Relaxed structures: Fm-3m Rh(110) on Pnma Pd3B(001)

4 cells of Rh(110) on 1 of Pd3B(001), with [1-10] along [100]; the film is strained by +2.0% and +0.2% in the plane and −0.3% along its normal. The learned potential PET-MAD placed the film on the substrate, for up to three pairs of terminations. DFT then relaxed up to 6 Å on each side of the interface, with the rest of the substrate held and the rest of the film rigid, and the same atoms of each slab alone.

The interface (B10Pd30Rh36), relaxed in r2SCAN+rVV10:
76
Lattice="5.4737 0 0 0 7.6083 0 0 0 35.84" pbc="T T F"
Pd 2.971 1.903 6.603
Pd 4.433 4.304 6.605
Pd 4.435 7.111 6.608
B 0.408 5.708 6.679
Pd 1.747 4.311 7.237
Pd 1.749 7.102 7.234
Pd 0.22 1.903 7.4
B 3.281 5.708 7.806
B 2.069 1.9 8.423
Pd 5.231 5.704 8.915
Pd 3.689 0.547 9.024
Pd 3.69 3.254 9.023
Pd 0.966 0.536 9.732
Pd 0.965 3.266 9.732
Pd 2.51 5.704 9.797
B 4.867 1.902 10.257
B 0.604 5.707 10.896
Pd 2.945 1.902 11.337
Pd 4.489 4.346 11.422
Pd 4.489 7.066 11.422
Pd 1.756 4.329 12.113
Pd 1.757 7.082 12.113
Pd 0.183 1.903 12.213
B 3.341 5.706 12.559
B 2.12 1.901 13.301
Pd 5.26 5.704 13.752
Pd 3.669 0.559 13.973
Pd 3.674 3.241 13.97
Pd 0.925 0.547 14.489
Pd 0.932 3.255 14.495
Pd 2.576 5.702 14.474
B 4.828 1.902 15.22
B 0.652 5.697 15.645
Pd 4.652 4.354 16.43
Pd 4.649 7.04 16.421
Pd 3.281 1.893 16.682
Pd 1.928 4.364 16.708
Pd 1.924 7.045 16.695
Pd 0.546 1.891 16.961
B 3.414 5.684 17.957
Rh 0.6 0.016 18.831
Rh 3.412 0.008 18.775
Rh 0.602 3.745 18.834
Rh 3.414 3.746 18.779
Rh 1.998 5.683 20.033
Rh 4.742 5.683 20.044
Rh 1.978 1.879 20.08
Rh 4.77 1.879 20.111
Rh 0.641 3.811 21.415
Rh 3.371 3.781 21.404
Rh 0.641 7.557 21.413
Rh 3.371 7.585 21.403
Rh 2.001 1.879 22.739
Rh 4.743 1.879 22.742
Rh 2.006 5.684 22.745
Rh 4.737 5.684 22.748
Rh 0.636 3.781 24.079
Rh 3.373 3.781 24.079
Rh 0.636 7.585 24.079
Rh 3.373 7.585 24.079
Rh 2.004 1.879 25.368
Rh 4.741 1.879 25.368
Rh 2.004 5.683 25.368
Rh 4.741 5.683 25.368
Rh 0.638 3.783 26.734
Rh 3.375 3.783 26.734
Rh 0.638 7.587 26.734
Rh 3.375 7.587 26.734
Rh 2.006 1.879 28.088
Rh 4.743 1.879 28.088
Rh 2.006 5.683 28.088
Rh 4.743 5.683 28.088
Rh 0.641 3.778 29.274
Rh 3.378 3.778 29.274
Rh 0.641 7.583 29.274
Rh 3.378 7.583 29.274

The strained slab of Fm-3m Rh(110) alone (Rh36), relaxed in r2SCAN+rVV10:
36
Lattice="5.4737 0 0 0 7.6083 0 0 0 24" pbc="T T F"
Rh 0.634 3.779 6.795
Rh 3.371 3.779 6.795
Rh 0.634 7.583 6.795
Rh 3.371 7.583 6.795
Rh 2.002 1.877 7.994
Rh 4.739 1.877 7.994
Rh 2.002 5.681 7.994
Rh 4.739 5.681 7.994
Rh 0.633 3.779 9.338
Rh 3.37 3.779 9.338
Rh 0.633 7.583 9.338
Rh 3.37 7.583 9.338
Rh 2.001 1.877 10.689
Rh 4.738 1.877 10.689
Rh 2.001 5.681 10.689
Rh 4.738 5.681 10.689
Rh 0.633 3.779 12.01
Rh 3.369 3.779 12.01
Rh 0.633 7.583 12.01
Rh 3.369 7.583 12.01
Rh 2.001 1.877 13.299
Rh 4.738 1.877 13.299
Rh 2.001 5.681 13.299
Rh 4.738 5.681 13.299
Rh 0.635 3.781 14.664
Rh 3.372 3.781 14.664
Rh 0.635 7.585 14.664
Rh 3.372 7.585 14.664
Rh 2.003 1.877 16.019
Rh 4.739 1.877 16.019
Rh 2.003 5.681 16.019
Rh 4.739 5.681 16.019
Rh 0.637 3.776 17.205
Rh 3.374 3.776 17.205
Rh 0.637 7.581 17.205
Rh 3.374 7.581 17.205
